Relaxed point defects in Ho2TeSiO4 (Pbcm)

Each is one defect in a periodic cell, named by the atoms that it adds and removes. Nearby atoms may have rearranged, and its site needn't be the most stable one. Unless it was free, the lattice is the bulk crystal's, which may come from another functional.

One interstitial O atom (Ho32O65Si16Te16, charge -2), loosely relaxed in r2SCAN:
129
Lattice="0 6.9335 -10.9916 0 6.9335 10.9916 12.1403 6.9335 0" pbc="T T T"
Ho 0.652 7.135 -8.263
Te 2.485 9.698 -8.251
Ho 5.419 10.642 -8.188
Te 9.653 13.15 -8.243
O 0.334 5.293 -6.795
O 5.747 8.738 -6.759
O 6.419 12.255 -6.772
O 11.804 15.67 -6.804
O 1.673 7.427 -5.851
O 4.423 10.913 -5.873
O 7.731 14.363 -5.862
O 10.487 10.885 -5.836
Ho 2.365 5.243 -5.466
Si 0.686 8.67 -5.51
Si 6.775 8.665 -5.476
Ho 8.435 12.149 -5.47
Si 11.46 12.138 -5.498
Si 5.39 12.161 -5.486
Ho 9.777 15.613 -5.491
Ho 3.728 8.732 -5.42
O 4.414 6.483 -5.151
O 1.637 9.939 -5.159
O 7.734 9.941 -5.136
O 10.485 13.392 -5.148
O 0.33 5.125 -4.195
O 5.764 8.59 -4.167
O 6.394 12.061 -4.184
O 11.811 15.515 -4.207
Te 3.584 4.16 -2.779
Te 2.469 7.599 -2.753
Ho 0.66 10.179 -2.761
Te 3.605 10.966 -2.825
Te 8.552 14.548 -2.802
Ho 0.665 3.267 -2.73
Ho 5.42 6.722 -2.74
Te 8.559 7.65 -2.729
Ho 6.725 10.243 -2.69
Te 9.666 11.086 -2.739
Ho 5.312 13.639 -2.734
Ho 11.467 13.653 -2.742
O 0.332 5.108 -1.301
O 6.398 5.103 -1.28
O 5.738 8.598 -1.293
O 11.801 8.563 -1.304
O 0.323 12.031 -1.298
O 6.394 12.165 -1.255
O 5.717 15.504 -1.321
O 11.818 15.502 -1.321
O 4.056 13.17 -0.734
O 1.638 2.982 -0.383
O 10.464 6.442 -0.355
O 4.419 6.474 -0.366
O 1.667 9.877 -0.389
O 7.749 9.901 -0.376
O 10.502 13.386 -0.357
O 7.719 16.751 -0.437
Ho 9.763 15.619 -0.061
Si 0.698 1.72 -0.015
Ho 2.37 5.14 0.011
Ho 8.394 5.104 0.045
Si 5.356 5.188 0.005
Si 0.688 8.63 -0.015
Ho 9.785 8.638 -0.001
Ho 3.732 8.696 -0.013
Si 6.768 8.66 -0.002
Ho 2.356 12.032 0.027
Si 11.458 12.127 0
Si 6.714 15.447 0.046
Si 11.441 19.063 -0.006
Ho 8.419 12.119 0.051
Si 5.379 12.39 0.084
Ho 3.808 15.357 0.126
O 4.333 3.971 0.308
O 1.666 7.388 0.349
O 7.728 7.397 0.359
O 10.486 10.872 0.36
O 4.45 10.998 0.428
O 1.647 14.321 0.352
O 7.957 14.387 0.382
O 10.467 17.809 0.351
O 5.641 14.01 0.629
O 0.335 5.269 1.301
O 6.378 5.285 1.304
O 5.745 8.743 1.291
O 11.814 8.738 1.287
O 6.547 11.987 1.345
O 0.304 12.207 1.303
O 11.814 15.674 1.28
O 5.93 16.077 1.378
Ho 6.685 14.065 2.631
Ho 0.66 7.138 2.742
Te 2.483 9.711 2.711
Ho 5.444 10.617 2.684
Ho 11.486 10.6 2.741
Ho 11.474 17.527 2.743
Te 3.588 6.262 2.753
Ho 6.738 7.147 2.751
Te 8.589 9.672 2.754
Te 3.563 13.179 2.755
Te 9.673 13.152 2.793
Te 8.597 16.632 2.769
O 0.342 5.283 4.209
O 5.744 8.762 4.193
O 6.408 12.244 4.203
O 11.807 15.692 4.182
O 1.656 7.436 5.102
O 4.395 10.912 5.13
O 10.492 10.872 5.158
O 7.778 14.359 5.216
Ho 2.359 5.24 5.514
Si 0.688 8.691 5.479
Ho 3.717 8.719 5.489
Si 6.758 8.686 5.495
Si 11.458 12.131 5.502
Si 5.385 12.155 5.49
Ho 8.416 12.153 5.507
Ho 9.782 15.609 5.498
O 7.744 9.935 5.827
O 1.658 9.954 5.798
O 4.406 6.472 5.863
O 10.496 13.387 5.882
O 0.339 5.117 6.8
O 5.735 8.604 6.786
O 6.392 12.058 6.798
O 11.807 15.544 6.773
Te 2.432 7.676 8.168
Te 9.658 11.086 8.249
Ho 11.476 13.665 8.233
Ho 6.724 10.151 8.327

One interstitial Te atom (Ho32O64Si16Te17, charge -2), loosely relaxed in r2SCAN:
129
Lattice="0 6.9335 -10.9916 0 6.9335 10.9916 12.1403 6.9335 0" pbc="T T T"
Ho 0.845 7.265 -8.243
Te 3.921 7.914 -8.242
Ho 5.367 10.587 -8.245
Te 9.692 13.18 -8.243
O 11.759 15.695 -6.767
O 0.299 5.295 -6.736
O 5.988 8.957 -6.714
O 6.439 12.207 -6.75
O 1.668 7.465 -5.908
O 4.391 10.899 -5.857
O 10.47 10.87 -5.777
O 7.75 14.35 -5.843
Si 0.673 8.687 -5.506
Si 5.388 12.131 -5.486
Ho 8.44 12.117 -5.493
Si 11.431 12.133 -5.462
Ho 9.781 15.583 -5.511
Ho 2.32 5.272 -5.357
Ho 3.773 8.745 -5.43
Si 6.874 8.699 -5.405
O 4.376 6.468 -5.217
O 1.633 9.935 -5.099
O 10.458 13.386 -5.104
O 7.86 9.923 -5.012
O 0.303 5.121 -4.152
O 5.795 8.582 -4.158
O 6.401 12.021 -4.179
O 11.809 15.51 -4.195
Te 2.489 7.611 -2.805
Ho 0.665 10.195 -2.783
Te 3.599 11.087 -2.771
Ho 5.421 13.655 -2.768
Te 8.56 14.581 -2.789
Ho 0.666 3.261 -2.716
Te 3.6 4.15 -2.729
Ho 5.419 6.722 -2.732
Te 8.558 7.645 -2.709
Ho 6.764 10.214 -2.694
Te 9.653 11.121 -2.703
Ho 11.46 13.672 -2.746
O 0.304 5.113 -1.313
O 6.401 5.088 -1.321
O 5.758 8.572 -1.306
O 11.809 8.576 -1.302
O 0.303 12.052 -1.343
O 6.384 12.095 -1.271
O 5.795 15.514 -1.337
O 11.835 15.525 -1.322
O 7.86 16.856 -0.484
O 1.638 2.997 -0.396
O 4.433 6.453 -0.396
O 10.458 6.452 -0.393
O 7.71 9.936 -0.352
O 10.433 13.401 -0.409
O 1.684 9.923 -0.347
O 4.372 13.397 -0.278
Ho 2.318 12.205 -0.14
Si 6.874 15.631 -0.091
Ho 3.772 15.675 -0.065
Si 0.673 1.752 0.009
Si 5.389 5.195 -0.014
Ho 8.441 5.184 -0.006
Si 0.72 8.652 -0.02
Ho 3.727 8.664 -0.045
Si 6.767 8.658 -0.001
Ho 9.781 8.651 0.013
Si 5.36 12.145 0.035
Ho 8.399 12.144 0.027
Si 11.398 12.148 -0.047
Ho 9.836 15.606 -0.009
Si 11.43 19.065 -0.033
Ho 2.331 5.17 0.112
O 1.692 7.382 0.249
O 7.755 7.417 0.346
O 4.437 10.84 0.316
O 7.803 14.354 0.302
O 10.465 17.803 0.278
O 4.394 3.962 0.359
O 10.428 10.898 0.354
O 1.665 14.394 0.412
O 6.44 5.274 1.25
O 0.296 12.224 1.241
O 5.989 15.886 1.219
O 0.223 5.376 1.251
O 5.753 8.729 1.286
O 11.76 8.762 1.271
O 6.367 12.251 1.331
O 11.826 15.655 1.262
Te 2.074 3.413 2.749
Te 3.737 6.269 2.743
Ho 0.584 7.029 2.746
Ho 6.741 7.091 2.748
Te 8.498 9.687 2.749
Ho 5.452 10.527 2.746
Ho 11.327 10.636 2.749
Te 2.987 12.135 2.747
Te 9.632 13.171 2.748
Ho 6.822 14.193 2.749
Te 8.688 16.677 2.747
Te 2.485 9.208 2.753
Ho 11.62 17.55 2.751
O 0.225 5.379 4.245
O 5.749 8.732 4.21
O 6.366 12.249 4.163
O 11.826 15.652 4.234
O 10.432 10.898 5.141
O 1.695 7.385 5.249
O 4.431 10.845 5.181
O 7.799 14.354 5.192
Ho 2.331 5.174 5.384
Si 0.719 8.651 5.516
Ho 3.726 8.67 5.549
Si 6.765 8.659 5.496
Si 5.36 12.147 5.459
Ho 8.399 12.144 5.466
Si 11.398 12.15 5.542
Ho 9.836 15.606 5.504
O 1.679 9.925 5.847
O 7.71 9.936 5.847
O 4.435 6.458 5.887
O 10.432 13.402 5.903
O 0.303 5.117 6.81
O 5.758 8.574 6.803
O 6.385 12.094 6.765
O 11.834 15.523 6.818
Ho 6.763 10.213 8.189
Te 9.652 11.122 8.196
Ho 11.458 13.672 8.242
Te 2.489 7.608 8.303

One interstitial Te atom (Ho32O64Si16Te17, charge -1, atomic moments summing to 0.7 μB), loosely relaxed in r2SCAN:
129
Lattice="0 6.9335 -10.9916 0 6.9335 10.9916 12.1403 6.9335 0" pbc="T T T"
Ho 0.767 7.227 -8.244
Te 3.899 7.771 -8.244
Ho 5.379 10.579 -8.245
Te 9.682 13.178 -8.242
O 6.421 12.209 -6.767
O 11.761 15.691 -6.776
O 0.284 5.292 -6.746
O 5.954 8.938 -6.733
O 1.657 7.45 -5.91
O 4.392 10.896 -5.853
O 10.459 10.874 -5.787
O 7.758 14.346 -5.837
Si 0.672 8.681 -5.51
Si 5.383 12.135 -5.49
Ho 8.435 12.126 -5.49
Si 11.424 12.134 -5.463
Ho 9.781 15.596 -5.5
Ho 3.761 8.739 -5.449
Si 6.857 8.699 -5.424
Ho 2.318 5.283 -5.312
O 4.374 6.459 -5.216
O 1.633 9.93 -5.106
O 10.454 13.388 -5.103
O 7.842 9.926 -5.03
O 0.298 5.12 -4.154
O 5.784 8.581 -4.172
O 6.402 12.031 -4.188
O 11.806 15.509 -4.2
Te 2.486 7.607 -2.808
Ho 0.655 10.197 -2.799
Te 3.6 11.074 -2.774
Ho 5.428 13.654 -2.761
Te 8.56 14.58 -2.773
Ho 0.657 3.263 -2.701
Te 3.601 4.135 -2.722
Ho 5.426 6.721 -2.737
Te 8.559 7.644 -2.724
Ho 6.765 10.211 -2.708
Te 9.658 11.116 -2.703
Ho 11.457 13.675 -2.738
O 0.312 5.124 -1.301
O 6.402 5.099 -1.31
O 5.766 8.57 -1.312
O 11.806 8.576 -1.298
O 0.297 12.052 -1.342
O 6.391 12.094 -1.275
O 5.784 15.514 -1.323
O 11.838 15.539 -1.312
O 7.842 16.859 -0.467
O 1.636 2.993 -0.392
O 4.423 6.457 -0.388
O 10.453 6.454 -0.393
O 7.716 9.935 -0.353
O 10.445 13.411 -0.397
O 1.696 9.939 -0.339
O 4.372 13.39 -0.279
Ho 2.315 12.219 -0.185
Ho 3.737 8.689 -0.086
Si 6.858 15.632 -0.072
Si 0.671 1.747 0.013
Si 5.383 5.201 -0.008
Ho 8.435 5.193 -0.009
Si 0.725 8.674 -0.014
Si 6.774 8.654 -0.005
Ho 9.781 8.664 0.001
Si 5.366 12.141 0.03
Ho 8.408 12.151 0.018
Si 11.411 12.16 -0.029
Ho 9.829 15.614 -0.008
Ho 3.76 15.672 -0.048
Si 11.423 19.067 -0.032
Ho 2.333 5.179 0.104
O 1.693 7.404 0.273
O 7.762 7.414 0.341
O 4.445 10.838 0.308
O 7.793 14.359 0.32
O 10.454 17.809 0.29
O 4.394 3.961 0.356
O 10.445 10.906 0.362
O 1.655 14.381 0.414
O 5.955 15.869 1.237
O 6.422 5.277 1.27
O 0.243 5.382 1.27
O 5.762 8.718 1.285
O 11.76 8.758 1.278
O 0.281 12.224 1.251
O 6.372 12.247 1.329
O 11.844 15.692 1.28
Te 2.123 3.344 2.745
Te 3.685 6.248 2.746
Ho 0.587 7.072 2.746
Ho 6.746 7.096 2.749
Te 2.607 9.213 2.75
Te 8.524 9.682 2.749
Ho 5.507 10.516 2.746
Ho 11.361 10.639 2.749
Te 2.968 12.076 2.749
Te 9.642 13.182 2.749
Ho 6.833 14.17 2.749
Te 8.655 16.676 2.747
Ho 11.543 17.567 2.75
O 0.244 5.385 4.226
O 5.759 8.722 4.212
O 6.371 12.244 4.165
O 11.845 15.69 4.214
O 10.449 10.906 5.133
O 1.696 7.406 5.223
O 4.439 10.842 5.189
O 7.79 14.358 5.175
Ho 2.333 5.182 5.392
Si 0.724 8.673 5.509
Si 6.772 8.655 5.501
Si 5.366 12.142 5.465
Ho 8.407 12.149 5.476
Si 11.412 12.161 5.525
Ho 9.83 15.614 5.502
Ho 3.736 8.691 5.585
O 1.692 9.941 5.836
O 7.715 9.934 5.85
O 4.425 6.459 5.881
O 10.444 13.411 5.892
O 0.312 5.126 6.797
O 5.765 8.571 6.808
O 6.391 12.093 6.77
O 11.837 15.537 6.807
Ho 6.763 10.211 8.203
Te 9.657 11.118 8.196
Ho 11.457 13.675 8.233
Te 2.485 7.601 8.304

One interstitial Ho atom (Ho33O64Si16Te16, charge +3), loosely relaxed in r2SCAN:
129
Lattice="0 6.9335 -10.9916 0 6.9335 10.9916 12.1403 6.9335 0" pbc="T T T"
Ho 5.482 10.642 -8.173
Te 9.653 13.162 -8.235
Ho 0.514 7.109 -8.145
Te 2.416 9.843 -8.118
O 0.284 5.255 -6.758
O 5.724 8.708 -6.803
O 6.415 12.219 -6.784
O 11.778 15.693 -6.767
O 1.626 7.42 -5.862
O 4.437 10.863 -5.848
O 10.422 10.867 -5.811
O 7.73 14.346 -5.832
Si 0.661 8.672 -5.468
Si 6.745 8.657 -5.499
Si 5.39 12.126 -5.492
Ho 8.424 12.129 -5.481
Si 11.394 12.118 -5.47
Ho 9.761 15.602 -5.463
Ho 2.252 5.242 -5.382
Ho 3.709 8.695 -5.397
O 4.381 6.456 -5.182
O 1.638 9.916 -5.083
O 7.715 9.911 -5.141
O 10.441 13.386 -5.131
O 0.271 5.111 -4.167
O 5.737 8.579 -4.19
O 6.413 12.039 -4.195
O 11.785 15.505 -4.174
Te 3.515 4.409 -2.848
Ho 0.631 10.193 -2.753
Ho 5.483 13.623 -2.824
Ho 0.525 3.269 -2.748
Ho 5.494 6.784 -2.725
Te 2.479 7.633 -2.749
Te 8.549 7.63 -2.746
Ho 6.752 10.19 -2.737
Te 3.603 11.077 -2.747
Te 9.648 11.094 -2.711
Ho 11.434 13.672 -2.72
Te 8.536 14.554 -2.734
O 0.311 5.143 -1.289
O 6.399 5.119 -1.307
O 11.849 8.534 -1.276
O 5.756 8.596 -1.293
O 0.322 12.064 -1.294
O 6.382 12.075 -1.277
O 5.769 15.524 -1.325
O 11.796 15.511 -1.289
O 1.638 3.03 -0.42
O 10.454 6.449 -0.357
O 4.416 6.476 -0.352
O 1.65 9.914 -0.366
O 7.74 9.925 -0.341
O 10.455 13.383 -0.329
O 7.719 16.853 -0.335
O 4.371 13.387 -0.207
Ho 2.315 12.057 -0.054
Si 0.73 1.738 0.016
Si 5.392 5.224 -0.002
Ho 8.431 5.195 0.009
Ho 2.32 5.318 0.018
Si 0.672 8.666 0.007
Ho 3.727 8.68 -0.017
Si 6.778 8.662 0.006
Ho 9.795 8.659 0.005
Si 5.382 12.118 0.028
Ho 8.43 12.129 0.015
Si 11.442 12.137 0.019
Si 6.765 15.588 0.009
Ho 9.778 15.602 0.008
Si 11.438 19.074 0.006
O 4.397 3.957 0.267
O 1.665 7.424 0.344
O 7.747 7.405 0.358
O 4.404 10.865 0.361
O 10.488 10.869 0.384
O 7.731 14.334 0.367
O 1.798 14.409 0.373
O 10.482 17.811 0.371
O 0.334 5.287 1.309
O 6.394 5.272 1.304
O 5.752 8.728 1.299
O 11.857 8.734 1.312
O 6.375 12.226 1.343
O 0.33 12.252 1.291
O 11.804 15.675 1.308
Ho 3.751 14.816 1.402
O 5.777 15.647 1.353
Te 2.51 9.573 2.72
Ho 5.506 10.519 2.748
Ho 11.471 17.516 2.74
Te 3.589 6.207 2.763
Ho 0.637 7.123 2.79
Ho 6.754 7.131 2.75
Te 8.557 9.684 2.76
Ho 11.438 10.607 2.761
Te 9.697 13.167 2.768
Ho 6.907 14.028 2.833
Te 8.553 16.641 2.757
Te 3.36 12.683 2.947
O 0.315 5.263 4.214
O 5.745 8.73 4.201
O 6.386 12.198 4.205
O 11.792 15.711 4.203
O 1.624 7.416 5.099
O 7.723 14.335 5.131
O 4.407 10.841 5.218
O 10.45 10.879 5.157
Ho 3.707 8.655 5.431
Ho 2.334 5.21 5.513
Si 0.671 8.678 5.498
Si 6.751 8.661 5.511
Si 5.364 12.124 5.505
Ho 8.43 12.129 5.529
Si 11.436 12.125 5.509
Ho 9.767 15.599 5.495
O 4.431 6.451 5.864
O 1.658 9.918 5.877
O 7.717 9.923 5.877
O 10.464 13.382 5.868
O 0.313 5.114 6.806
O 5.73 8.594 6.809
O 6.389 12.068 6.807
O 11.788 15.521 6.798
Te 2.42 7.471 8.109
Ho 6.848 10.214 8.198
Ho 11.425 13.647 8.237
Te 9.674 11.083 8.263
Ho 3.676 9.288 9.884

One interstitial Ho atom (Ho33O64Si16Te16, charge +2, atomic moments summing to 0.9 μB), loosely relaxed in r2SCAN:
129
Lattice="0 6.9335 -10.9916 0 6.9335 10.9916 12.1403 6.9335 0" pbc="T T T"
Ho 5.495 10.672 -8.182
Te 9.651 13.158 -8.231
Ho 0.549 7.103 -8.15
Te 2.451 9.799 -8.143
O 5.72 8.714 -6.812
O 6.416 12.234 -6.78
O 11.781 15.701 -6.769
O 0.261 5.245 -6.741
O 1.616 7.421 -5.848
O 4.439 10.866 -5.836
O 10.403 10.866 -5.782
O 7.732 14.358 -5.838
Si 0.657 8.679 -5.467
Si 6.737 8.662 -5.504
Si 5.388 12.135 -5.489
Ho 8.42 12.138 -5.48
Si 11.384 12.111 -5.456
Ho 9.759 15.604 -5.475
Ho 3.697 8.69 -5.424
Ho 2.256 5.255 -5.321
O 4.371 6.453 -5.176
O 1.638 9.92 -5.084
O 7.702 9.918 -5.143
O 10.439 13.388 -5.117
O 0.26 5.1 -4.151
O 5.727 8.575 -4.199
O 6.412 12.052 -4.192
O 11.779 15.517 -4.175
Te 3.54 4.292 -2.811
Te 2.471 7.622 -2.762
Te 8.539 7.642 -2.753
Ho 5.479 13.641 -2.823
Ho 0.55 3.258 -2.714
Ho 5.455 6.765 -2.739
Ho 0.637 10.195 -2.749
Ho 6.743 10.191 -2.745
Te 3.607 11.077 -2.736
Te 9.635 11.094 -2.7
Ho 11.433 13.674 -2.722
Te 8.536 14.566 -2.743
O 6.401 5.127 -1.31
O 0.308 5.155 -1.301
O 11.837 8.506 -1.271
O 5.754 8.601 -1.304
O 0.308 12.065 -1.301
O 6.376 12.082 -1.278
O 5.78 15.536 -1.313
O 11.8 15.515 -1.29
O 1.578 3.037 -0.432
O 10.433 6.441 -0.356
O 4.418 6.491 -0.362
O 1.649 9.929 -0.363
O 7.767 16.864 -0.364
O 7.733 9.931 -0.347
O 10.455 13.381 -0.33
O 4.389 13.424 -0.203
Ho 2.304 12.119 -0.054
Si 0.729 1.71 0.022
Si 5.384 5.231 -0.013
Ho 8.429 5.2 -0.001
Ho 2.332 5.305 0.003
Si 0.684 8.668 0.003
Ho 3.722 8.701 -0.045
Si 6.767 8.67 0.001
Ho 9.791 8.651 0.006
Si 5.378 12.13 0.028
Ho 8.43 12.125 0.021
Si 11.448 12.135 0.012
Si 6.806 15.613 -0.009
Ho 9.797 15.599 0.014
Si 11.425 19.07 -0.002
O 4.391 3.973 0.269
O 1.672 7.418 0.317
O 7.739 7.415 0.357
O 4.389 10.888 0.363
O 10.498 10.863 0.377
O 7.75 14.342 0.352
O 1.81 14.397 0.365
O 10.474 17.803 0.357
O 0.34 5.284 1.301
O 6.394 5.284 1.292
O 5.742 8.744 1.292
O 11.851 8.716 1.314
O 0.309 12.247 1.283
O 6.374 12.231 1.338
O 11.815 15.671 1.304
O 5.891 15.75 1.363
Ho 4.005 14.746 1.559
Ho 6.748 7.15 2.741
Te 2.517 9.491 2.708
Ho 11.455 10.592 2.749
Ho 11.496 17.52 2.741
Te 3.601 6.197 2.761
Ho 0.637 7.104 2.79
Te 8.548 9.705 2.75
Ho 5.457 10.545 2.754
Te 9.715 13.153 2.764
Ho 6.934 14.047 2.832
Te 8.59 16.648 2.764
Te 3.188 12.596 2.954
O 0.32 5.242 4.214
O 5.744 8.736 4.193
O 6.37 12.215 4.19
O 11.787 15.715 4.203
O 1.609 7.405 5.1
O 7.723 14.344 5.127
O 4.416 10.833 5.203
O 10.443 10.878 5.156
Ho 3.703 8.669 5.447
Ho 2.335 5.206 5.512
Si 0.67 8.68 5.495
Si 6.749 8.67 5.501
Si 5.353 12.127 5.49
Ho 8.423 12.135 5.525
Si 11.434 12.119 5.506
Ho 9.768 15.604 5.496
O 4.427 6.457 5.86
O 1.663 9.919 5.854
O 7.711 9.934 5.867
O 10.47 13.385 5.859
O 0.309 5.108 6.806
O 5.733 8.593 6.801
O 6.382 12.075 6.792
O 11.79 15.529 6.798
Te 2.42 7.471 8.095
Ho 6.803 10.223 8.198
Te 9.666 11.089 8.248
Ho 11.424 13.648 8.23
Ho 3.619 9.151 10.056

One interstitial Si atom (Ho32O64Si17Te16, charge +4), loosely relaxed in r2SCAN:
129
Lattice="0 6.9335 -10.9916 0 6.9335 10.9916 12.1403 6.9335 0" pbc="T T T"
Ho 5.564 10.604 -8.257
Ho 0.472 7.071 -8.232
Te 9.633 13.164 -8.244
Te 2.827 9.157 -8.15
O 0.218 5.253 -6.758
O 5.771 8.892 -6.758
O 6.381 12.287 -6.802
O 11.8 15.73 -6.813
O 4.323 6.618 -5.898
O 1.59 7.388 -5.882
O 4.332 11.02 -5.879
O 10.373 10.892 -5.802
O 7.761 14.403 -5.816
Si 0.672 8.674 -5.519
Si 6.772 8.679 -5.48
Si 11.362 12.129 -5.458
Si 5.356 12.232 -5.512
Ho 8.4 12.185 -5.445
Ho 9.774 15.654 -5.438
Ho 2.226 5.28 -5.326
Ho 3.73 8.982 -5.203
O 1.633 9.95 -5.164
O 7.72 9.938 -5.082
O 10.43 13.411 -5.108
O 0.257 5.103 -4.164
O 5.744 8.523 -4.186
O 6.37 12.091 -4.213
O 11.808 15.525 -4.204
Te 2.517 7.524 -2.827
Te 8.559 7.649 -2.778
Ho 0.597 10.196 -2.806
Ho 6.783 10.223 -2.751
Te 3.609 11.038 -2.759
Ho 5.464 13.68 -2.772
Ho 0.6 3.263 -2.73
Te 3.608 4.111 -2.741
Te 9.656 11.113 -2.718
Ho 11.443 13.674 -2.721
Te 8.554 14.57 -2.735
Ho 5.521 6.746 -2.608
O 0.331 5.093 -1.305
O 6.396 5.106 -1.264
O 5.798 8.619 -1.323
O 11.861 8.631 -1.256
O 0.285 12.037 -1.348
O 6.387 12.12 -1.308
O 5.769 15.512 -1.314
O 11.847 15.583 -1.304
O 4.433 6.499 -0.356
O 10.464 6.475 -0.408
O 7.755 9.956 -0.36
O 10.528 13.413 -0.363
O 7.763 16.868 -0.401
O 1.729 9.965 -0.275
O 1.737 3.012 -0.191
Ho 3.761 8.78 -0.21
Ho 2.298 12.265 -0.247
O 4.36 13.405 -0.207
Ho 2.342 5.297 -0.116
Ho 3.768 15.697 -0.112
Si 5.379 5.235 0.041
Ho 8.434 5.223 -0.022
Si 0.721 8.717 0.004
Si 6.821 8.67 -0.019
Ho 9.811 8.696 -0.029
Si 11.461 12.126 0.003
Si 5.391 12.164 0.013
Ho 8.447 12.165 -0.047
Si 6.803 15.615 -0.026
Ho 9.808 15.634 -0.035
Si 11.402 19.064 -0.048
Si 0.729 1.759 0.057
O 1.666 7.427 0.271
O 7.809 7.423 0.291
O 4.507 10.839 0.324
O 10.418 17.819 0.303
O 4.382 4.01 0.44
O 10.465 10.894 0.361
O 1.675 14.345 0.398
O 7.783 14.371 0.359
O 0.345 5.249 1.298
O 6.407 5.342 1.324
O 5.813 8.684 1.276
O 11.845 8.784 1.347
O 0.228 12.215 1.265
O 6.419 12.257 1.298
O 5.804 15.735 1.27
O 11.856 15.745 1.313
Ho 5.637 10.511 2.635
Ho 0.463 7.078 2.748
Te 2.877 11.97 2.673
Te 9.697 13.143 2.739
Ho 6.941 14.117 2.658
Te 8.574 16.675 2.741
Ho 11.375 17.57 2.73
Te 3.391 6.136 2.752
Ho 6.803 7.158 2.77
Te 2.937 8.905 2.766
Te 8.59 9.68 2.752
Ho 11.409 10.598 2.757
Si 4.254 13.972 3.345
O 6.419 12.165 4.103
O 0.329 5.251 4.208
O 5.775 8.793 4.221
O 11.825 15.76 4.165
O 10.441 10.906 5.139
O 7.737 14.374 5.084
O 1.623 7.443 5.192
O 4.33 10.969 5.22
Si 5.357 12.199 5.344
Si 0.675 8.722 5.479
Si 6.776 8.717 5.515
Si 11.431 12.143 5.494
Ho 8.414 12.199 5.508
Ho 9.771 15.643 5.512
Ho 2.309 5.369 5.632
Ho 3.744 8.827 5.729
O 1.676 9.971 5.777
O 10.49 13.428 5.831
O 4.398 6.556 5.857
O 7.692 10.008 5.902
O 6.246 12.307 6.703
O 0.299 5.137 6.808
O 5.774 8.619 6.834
O 11.806 15.585 6.787
Te 9.639 11.127 8.205
Ho 11.443 13.684 8.228
Te 2.47 7.582 8.283
Ho 6.767 10.201 8.253

One interstitial Si atom (Ho32O64Si17Te16, charge +2), loosely relaxed in r2SCAN:
129
Lattice="0 6.9335 -10.9916 0 6.9335 10.9916 12.1403 6.9335 0" pbc="T T T"
Si 3.09 7.953 -9.203
Ho 5.451 10.583 -8.304
Te 9.629 13.126 -8.247
Ho 0.417 7.063 -8.118
Te 2.396 9.998 -8.088
O 5.699 8.719 -6.828
O 6.391 12.207 -6.816
O 11.761 15.692 -6.756
O 0.282 5.228 -6.739
O 1.641 7.445 -5.886
O 7.727 14.345 -5.861
O 10.422 10.85 -5.805
O 4.396 10.879 -5.831
Si 0.656 8.675 -5.469
Si 6.729 8.652 -5.53
Si 5.377 12.129 -5.517
Ho 8.412 12.122 -5.49
Si 11.401 12.092 -5.451
Ho 9.759 15.605 -5.451
Ho 3.698 8.754 -5.362
Ho 2.301 5.268 -5.309
O 4.352 6.48 -5.218
O 7.699 9.905 -5.151
O 1.606 9.931 -5.056
O 10.447 13.368 -5.145
O 0.284 5.1 -4.15
O 5.73 8.563 -4.212
O 6.408 12.04 -4.22
O 11.785 15.483 -4.173
Te 2.463 7.551 -2.761
Te 8.542 7.596 -2.757
Ho 0.628 10.179 -2.77
Ho 6.765 10.179 -2.769
Te 3.61 11.029 -2.772
Ho 5.473 13.619 -2.815
Te 8.568 14.532 -2.776
Ho 0.631 3.243 -2.712
Te 3.61 4.134 -2.74
Ho 5.449 6.728 -2.745
Te 9.665 11.078 -2.721
Ho 11.447 13.645 -2.711
O 5.897 15.516 -1.383
O 0.343 5.098 -1.28
O 6.415 5.114 -1.311
O 5.761 8.582 -1.319
O 0.33 12.053 -1.302
O 6.424 12.052 -1.317
O 11.832 15.525 -1.291
O 11.858 8.554 -1.228
O 10.475 6.445 -0.362
O 4.427 6.475 -0.36
O 1.694 9.928 -0.357
O 4.405 13.397 -0.426
O 10.502 13.381 -0.37
O 7.834 16.859 -0.396
O 1.694 2.999 -0.328
O 7.742 9.92 -0.35
Ho 2.36 12.134 -0.154
Ho 3.74 8.702 -0.053
Si 5.408 5.23 -0.008
Ho 8.452 5.198 -0.039
Ho 2.364 5.256 0.001
Si 0.718 8.674 0.002
Si 6.779 8.654 -0.018
Ho 9.782 8.676 -0.008
Ho 8.446 12.136 -0.027
Si 11.464 12.127 0.016
Si 5.385 12.159 -0.036
Si 6.87 15.605 -0.039
Ho 9.829 15.601 -0.011
Si 11.447 19.054 0
Si 0.701 1.788 0.081
O 1.694 7.419 0.33
O 7.76 7.409 0.34
O 4.422 10.894 0.324
O 7.817 14.336 0.317
O 10.474 17.799 0.33
O 4.433 3.979 0.359
O 10.479 10.882 0.375
O 1.697 14.406 0.566
O 0.333 5.289 1.317
O 6.422 5.294 1.291
O 5.751 8.724 1.274
O 0.308 12.205 1.299
O 6.361 12.275 1.291
O 5.882 15.732 1.251
O 11.848 15.688 1.305
O 11.812 8.788 1.361
Ho 6.733 7.118 2.745
Ho 5.511 10.545 2.7
Te 9.662 13.175 2.74
Ho 6.809 14.095 2.709
Te 8.569 16.644 2.746
Ho 11.484 17.499 2.748
Te 3.546 6.194 2.777
Ho 0.646 7.119 2.775
Te 2.593 9.544 2.754
Te 8.54 9.695 2.751
Ho 11.394 10.632 2.786
Te 3.216 12.679 2.797
O 6.342 12.24 4.137
O 0.318 5.305 4.219
O 5.737 8.75 4.186
O 11.822 15.7 4.208
O 10.464 10.896 5.126
O 7.714 14.34 5.107
O 1.66 7.432 5.169
O 4.374 10.899 5.157
Si 0.683 8.686 5.519
Ho 3.718 8.72 5.514
Si 6.753 8.664 5.48
Si 11.432 12.15 5.506
Si 5.347 12.164 5.453
Ho 8.41 12.153 5.471
Ho 9.761 15.597 5.5
Ho 2.338 5.288 5.601
O 7.714 9.93 5.848
O 10.452 13.4 5.849
O 4.423 6.459 5.868
O 1.664 9.933 5.883
O 6.378 12.094 6.748
O 0.306 5.145 6.81
O 5.743 8.588 6.785
O 11.8 15.524 6.814
Te 2.438 7.512 8.24
Ho 6.814 10.206 8.171
Te 9.679 11.112 8.207
Ho 11.434 13.659 8.252
Ho 3.891 8.898 10.462
